Relaxed point defects in Lu2BeS4 (Pnma)

Each is one defect in a periodic cell, named by the atoms that it adds and removes. Nearby atoms may have rearranged, and its site needn't be the most stable one. Unless it was free, the lattice is the bulk crystal's, which may come from another functional.

Be in place of one Lu atom (Be9Lu15S32, charge -1), loosely relaxed in r2SCAN:
56
Lattice="0 7.6545 -5.9997 0 7.6545 5.9997 13.0636 0 0" pbc="T T T"
Lu 0.023 7.729 -5.932
S 4.357 7.849 -4.439
S 10.883 7.869 -4.422
S 0.842 9.586 -4.345
Be 11.953 9.577 -3.603
Lu 10.046 5.71 -3.046
Lu 6.662 7.623 -3.037
Be 3.712 8.428 -2.582
Be 1.209 5.74 -2.445
S 2.161 4.037 -1.565
S 12.282 5.758 -1.611
S 2.231 7.447 -1.594
S 5.235 9.435 -1.583
S 2.153 11.755 -1.582
S 11.897 1.942 -1.477
S 11.888 9.578 -1.486
S 8.638 11.659 -1.463
S 8.677 4.025 -1.44
S 5.707 5.753 -1.419
S 8.732 7.407 -1.408
S 5.695 13.394 -1.347
Be 7.683 5.721 -0.564
Be 7.699 13.367 -0.58
Lu 9.623 1.909 -0.058
Lu 9.626 9.575 -0.056
Lu 0.05 11.519 -0.092
Lu 0.031 7.693 -0.012
Lu 3.389 13.365 0.021
Lu 0.038 3.809 0.079
Lu 3.485 5.663 0.107
Be 5.317 9.503 0.531
Be 5.317 1.951 0.629
S 7.33 9.537 1.337
S 7.36 1.928 1.377
S 4.373 3.627 1.419
S 4.386 11.242 1.399
S 7.678 5.72 1.532
S 1.174 5.793 1.483
S 4.356 7.837 1.454
S 10.92 11.274 1.543
S 7.748 13.344 1.516
S 1.156 13.401 1.483
S 10.885 3.625 1.56
S 10.932 7.87 1.559
S 0.84 9.614 1.614
Be 11.91 9.582 2.429
Lu 9.984 5.726 2.95
Lu 6.402 3.818 2.975
Lu 6.517 7.639 3.003
Lu 6.517 11.456 2.99
Lu 3.079 9.581 3.063
Be 1.179 5.761 3.613
S 12.211 5.811 4.387
S 2.145 7.506 4.462
S 5.369 9.545 4.504
S 8.679 7.432 4.565

One interstitial Be atom (Be17Lu32S64, charge +2), relaxed in r2SCAN:
113
Lattice="0 -7.6545 -11.9994 0 7.6545 -11.9994 13.0636 -7.6545 0" pbc="T T T"
Be 11.92 -5.719 -21.588
Lu 6.483 -3.788 -21.041
Be 1.167 -1.918 -20.426
S 12.227 -9.587 -19.613
S 2.162 -3.609 -19.552
S 5.374 -5.726 -19.531
S 11.974 -5.717 -19.489
S 8.64 -3.519 -19.485
S 2.144 -0.219 -19.546
S 5.689 -1.881 -19.383
S 8.695 -7.81 -19.299
Be 7.666 -1.835 -18.568
Lu 9.727 -5.434 -18.209
Lu 13.057 -7.683 -18.022
Lu 3.473 -1.925 -17.926
Be 5.382 -5.808 -17.463
Be 8.611 -7.746 -17.153
S 7.495 -5.928 -16.66
S 4.482 -4.082 -16.583
S 4.365 0.226 -16.572
S 10.69 -7.45 -16.506
S 1.165 -1.91 -16.524
S 7.712 -1.93 -16.477
S 10.939 -3.975 -16.439
S 0.733 1.849 -16.331
Be 11.823 -5.669 -15.538
Lu 3.061 -5.72 -14.95
Lu 6.591 -3.837 -14.979
Lu 9.995 -1.854 -15.029
Lu 6.519 -0.019 -15.014
Lu 10.056 -9.644 -14.949
Lu 6.438 -7.664 -14.853
Lu 3.04 1.91 -14.949
Be 1.199 -1.902 -14.435
S 12.27 -9.541 -13.612
S 2.163 -7.853 -13.559
S 2.168 -3.604 -13.57
S 12.241 -1.9 -13.624
S 2.178 -0.21 -13.558
S 2.152 4.047 -13.568
S 11.888 -13.385 -13.462
S 5.358 -5.707 -13.513
S 11.863 -5.75 -13.476
S 5.339 1.886 -13.519
S 8.661 -11.285 -13.424
S 8.677 -7.885 -13.439
S 8.723 -3.596 -13.421
S 5.723 -1.949 -13.387
S 8.667 -0.192 -13.426
S 5.689 -9.614 -13.343
Be 7.71 -1.9 -12.554
Be 7.697 -9.575 -12.548
Lu 13.062 -15.298 -11.997
Lu 9.592 -5.741 -12.05
Lu 0.012 -3.824 -11.991
Lu 13.058 -3.818 -12.014
Lu 0.034 0.022 -11.98
Lu 9.615 1.906 -12.031
Lu 3.423 -9.557 -11.918
Lu 3.472 -1.918 -11.936
Be 5.358 -5.733 -11.411
Be 5.357 1.913 -11.422
S 4.377 -7.438 -10.562
S 7.356 -5.726 -10.63
S 4.368 -4.041 -10.557
S 4.373 0.216 -10.552
S 7.357 1.93 -10.612
S 4.343 3.602 -10.574
S 7.706 -9.544 -10.473
S 1.18 -1.907 -10.522
S 1.147 5.744 -10.518
S 10.912 -11.68 -10.43
S 10.924 -7.417 -10.442
S 0.841 -5.734 -10.385
S 10.903 -4.034 -10.432
S 7.719 -1.878 -10.446
S 10.906 0.223 -10.399
S 0.829 1.944 -10.374
Be 11.906 -5.724 -9.557
Lu 10.02 -9.515 -9.086
Lu 10.024 -1.944 -9.069
Lu 6.533 -7.629 -8.998
Lu 6.524 -3.827 -9.021
Lu 6.499 0.026 -9.012
Lu 3.074 -5.753 -8.934
Lu 3.05 1.915 -8.922
Be 1.166 -1.913 -8.43
S 12.24 -9.596 -7.603
S 2.191 -3.605 -7.568
S 2.157 -0.215 -7.557
S 5.366 -5.719 -7.523
S 11.887 -5.737 -7.468
S 8.69 -7.835 -7.44
S 8.688 -3.607 -7.44
S 5.706 -1.907 -7.382
Be 7.641 -2.015 -6.611
Lu 13.059 -7.655 -6.008
Lu 9.607 -5.742 -6.041
Lu 0.095 -3.82 -5.983
Lu 0.009 3.814 -5.99
Lu 3.462 -1.903 -5.933
Be 5.364 -5.732 -5.434
S 7.357 -5.719 -4.607
S 4.379 -4.03 -4.552
S 1.189 -1.899 -4.517
S 7.749 -1.849 -4.493
S 4.402 0.203 -4.546
S 10.911 -7.427 -4.429
S 10.91 -4.034 -4.425
S 0.831 1.907 -4.372
Be 11.902 -5.739 -3.552
Lu 6.484 -3.89 -2.937
Be 1.175 -1.898 -2.425
